Relaxed surfaces of TiVO4 (Cmmm)

Miller indices refer to the conventional cell with roughly a = 6.4 Å, b = 6.5 Å, c = 2.9 Å. A slab's termination, or an adsorbate's site, needn't be the most stable one. Unless it was free, the lattice is the bulk crystal's, which may come from another functional.

A (100) slab (24 O, 6 Ti and 6 V atoms, net moment 2.2 μB), relaxed in RPBE:
36
Lattice="2.9144 0 0 0 13.1934 0 0 0 23.88" pbc="T T F"
O 0.106 9.888 7.194
O 0.048 3.293 7.251
O 1.506 1.2 8.346
V 1.511 3.296 8.288
O 1.505 5.382 8.346
O 1.504 7.903 8.342
O 1.505 11.873 8.343
V 1.82 9.889 8.354
Ti 0.048 6.613 8.724
Ti 0.048 13.166 8.724
O 2.758 9.887 9.749
O 0.042 3.295 9.752
O 0.01 6.624 10.551
O 0.01 13.151 10.551
Ti 0.033 3.292 11.62
O 1.493 2 11.855
O 1.493 4.586 11.854
V 1.459 6.589 11.92
V 1.458 13.187 11.92
O 1.419 8.594 11.988
O 1.419 11.18 11.986
Ti 2.887 9.888 12.226
O 2.905 0.028 13.289
O 2.906 6.556 13.289
O 0.165 3.293 14.084
O 2.876 9.887 14.093
Ti 2.869 0.015 15.117
Ti 2.871 6.569 15.116
O 1.41 1.308 15.495
V 1.098 3.293 15.483
O 1.411 5.279 15.499
O 1.41 7.8 15.495
O 1.41 11.981 15.498
V 1.409 9.886 15.559
O 2.807 3.291 16.64
O 2.865 9.888 16.596

A (100) slab with H added as an adsorbate (1 H, 48 O, 12 Ti and 12 V atoms, net moment 5.3 μB), relaxed in RPBE with the first 44 atoms held:
73
Lattice="5.8287 0 0 0 13.1934 0 0 0 23.88" pbc="T T F"
O 0.106 9.888 5.944
O 3.021 9.888 5.944
O 0.048 3.293 6.001
O 2.962 3.293 6.001
V 1.511 3.296 7.038
V 4.426 3.296 7.038
O 1.506 1.2 7.096
O 4.42 1.2 7.096
O 1.505 5.382 7.096
O 4.42 5.382 7.096
O 1.504 7.903 7.092
O 4.418 7.903 7.092
V 1.82 9.889 7.104
V 4.734 9.889 7.104
O 1.505 11.873 7.093
O 4.419 11.873 7.093
Ti 0.048 6.613 7.474
Ti 2.962 6.613 7.474
Ti 0.048 13.166 7.474
Ti 2.962 13.166 7.474
O 0.042 3.295 8.502
O 2.956 3.295 8.502
O 2.758 9.887 8.499
O 5.672 9.887 8.499
O 0.01 6.624 9.301
O 2.924 6.624 9.301
O 0.01 13.151 9.301
O 2.925 13.151 9.301
Ti 0.033 3.292 10.37
Ti 2.947 3.292 10.37
O 1.493 2 10.605
O 4.407 2 10.605
O 1.493 4.586 10.604
O 4.407 4.586 10.604
V 1.459 6.589 10.67
V 4.373 6.589 10.67
O 1.419 8.594 10.738
O 4.334 8.594 10.738
O 1.419 11.18 10.736
O 4.334 11.18 10.736
V 1.458 13.187 10.67
V 4.372 13.187 10.67
Ti 2.887 9.888 10.976
Ti 5.801 9.888 10.976
O 5.823 0.042 12.047
O 2.916 6.545 12.048
O 5.821 6.542 12.043
O 2.914 0.047 12.058
O 0.13 3.291 12.776
O 2.877 9.88 12.844
O 5.799 9.882 12.843
O 2.91 3.265 13.146
Ti 2.898 0.01 13.88
Ti 5.808 0.01 13.875
V 1.301 3.298 13.925
Ti 5.807 6.542 13.875
Ti 2.901 6.572 13.873
O 1.43 5.264 14.226
O 4.352 7.8 14.235
O 4.345 11.965 14.235
O 1.417 1.303 14.281
O 4.358 5.279 14.32
O 1.436 7.781 14.266
V 1.435 9.873 14.311
V 4.349 9.877 14.304
O 1.437 11.981 14.264
O 4.363 1.283 14.36
V 4.108 3.286 14.577
O 2.895 9.879 15.347
O 5.805 9.883 15.346
O 0.068 3.316 15.505
O 3.023 3.284 15.766
H 0.229 2.552 16.085

A (100) slab (48 O, 12 Ti and 12 V atoms, net moment 4.6 μB), relaxed in RPBE with the first 44 atoms held:
72
Lattice="5.8287 0 0 0 13.1934 0 0 0 23.88" pbc="T T F"
O 0.106 9.888 5.944
O 3.021 9.888 5.944
O 0.048 3.293 6.001
O 2.962 3.293 6.001
V 1.511 3.296 7.038
V 4.426 3.296 7.038
O 1.506 1.2 7.096
O 4.42 1.2 7.096
O 1.505 5.382 7.096
O 4.42 5.382 7.096
O 1.504 7.903 7.092
O 4.418 7.903 7.092
V 1.82 9.889 7.104
V 4.734 9.889 7.104
O 1.505 11.873 7.093
O 4.419 11.873 7.093
Ti 0.048 6.613 7.474
Ti 2.962 6.613 7.474
Ti 0.048 13.166 7.474
Ti 2.962 13.166 7.474
O 0.042 3.295 8.502
O 2.956 3.295 8.502
O 2.758 9.887 8.499
O 5.672 9.887 8.499
O 0.01 6.624 9.301
O 2.924 6.624 9.301
O 0.01 13.151 9.301
O 2.925 13.151 9.301
Ti 0.033 3.292 10.37
Ti 2.947 3.292 10.37
O 1.493 2 10.605
O 4.407 2 10.605
O 1.493 4.586 10.604
O 4.407 4.586 10.604
V 1.459 6.589 10.67
V 4.373 6.589 10.67
O 1.419 8.594 10.738
O 4.334 8.594 10.738
O 1.419 11.18 10.736
O 4.334 11.18 10.736
V 1.458 13.187 10.67
V 4.372 13.187 10.67
Ti 2.887 9.888 10.976
Ti 5.801 9.888 10.976
O 2.911 0.04 12.037
O 5.813 0.038 12.033
O 2.912 6.546 12.037
O 5.815 6.546 12.034
O 0.174 3.293 12.666
O 2.865 9.885 12.836
O 5.794 9.885 12.837
O 2.932 3.29 13.309
Ti 2.887 0.011 13.875
Ti 5.795 0.02 13.88
V 1.225 3.292 13.923
Ti 2.888 6.575 13.875
Ti 5.796 6.555 13.879
O 1.407 1.288 14.21
O 1.409 5.293 14.209
O 4.334 7.828 14.209
O 4.333 11.947 14.208
O 1.422 7.799 14.261
V 1.438 9.884 14.312
V 4.353 9.885 14.302
O 1.422 11.976 14.26
O 4.334 1.255 14.358
O 4.334 5.325 14.356
V 4.174 3.291 14.719
O 0.066 3.291 15.316
O 2.887 9.887 15.343
O 5.789 9.887 15.343
O 3.205 3.292 15.986

A (100) slab with OH added as an adsorbate (1 H, 49 O, 12 Ti and 12 V atoms, net moment 3.1 μB), relaxed in RPBE with the first 44 atoms held:
74
Lattice="5.8287 0 0 0 13.1934 0 0 0 23.88" pbc="T T F"
O 0.106 9.888 5.944
O 3.021 9.888 5.944
O 0.048 3.293 6.001
O 2.962 3.293 6.001
V 1.511 3.296 7.038
V 4.426 3.296 7.038
O 1.506 1.2 7.096
O 4.42 1.2 7.096
O 1.505 5.382 7.096
O 4.42 5.382 7.096
O 1.504 7.903 7.092
O 4.418 7.903 7.092
V 1.82 9.889 7.104
V 4.734 9.889 7.104
O 1.505 11.873 7.093
O 4.419 11.873 7.093
Ti 0.048 6.613 7.474
Ti 2.962 6.613 7.474
Ti 0.048 13.166 7.474
Ti 2.962 13.166 7.474
O 0.042 3.295 8.502
O 2.956 3.295 8.502
O 2.758 9.887 8.499
O 5.672 9.887 8.499
O 0.01 6.624 9.301
O 2.924 6.624 9.301
O 0.01 13.151 9.301
O 2.925 13.151 9.301
Ti 0.033 3.292 10.37
Ti 2.947 3.292 10.37
O 1.493 2 10.605
O 4.407 2 10.605
O 1.493 4.586 10.604
O 4.407 4.586 10.604
V 1.459 6.589 10.67
V 4.373 6.589 10.67
O 1.419 8.594 10.738
O 4.334 8.594 10.738
O 1.419 11.18 10.736
O 4.334 11.18 10.736
V 1.458 13.187 10.67
V 4.372 13.187 10.67
Ti 2.887 9.888 10.976
Ti 5.801 9.888 10.976
O 2.896 6.551 11.769
O 2.894 0.044 12.025
O 5.82 0.047 12.031
O 5.826 6.541 12.035
O 3.074 3.33 12.672
O 2.879 9.879 12.837
O 5.783 9.866 12.838
O 5.812 3.33 13.376
Ti 2.872 0.035 13.878
Ti 5.78 0.021 13.876
V 4.098 3.359 13.947
Ti 5.781 6.589 13.869
O 4.299 1.304 14.206
O 1.402 11.961 14.201
O 4.318 11.99 14.246
O 4.273 5.308 14.281
O 1.4 7.815 14.279
O 4.343 7.809 14.32
V 1.41 9.889 14.303
V 4.325 9.856 14.315
O 1.392 1.272 14.365
O 1.355 5.323 14.5
V 1.215 3.276 14.789
Ti 2.843 6.567 14.814
O 2.864 9.901 15.343
O 5.786 9.91 15.343
O 2.943 3.286 15.35
O 0.278 3.238 16.081
O 2.923 6.612 16.618
H 2.713 5.861 17.198
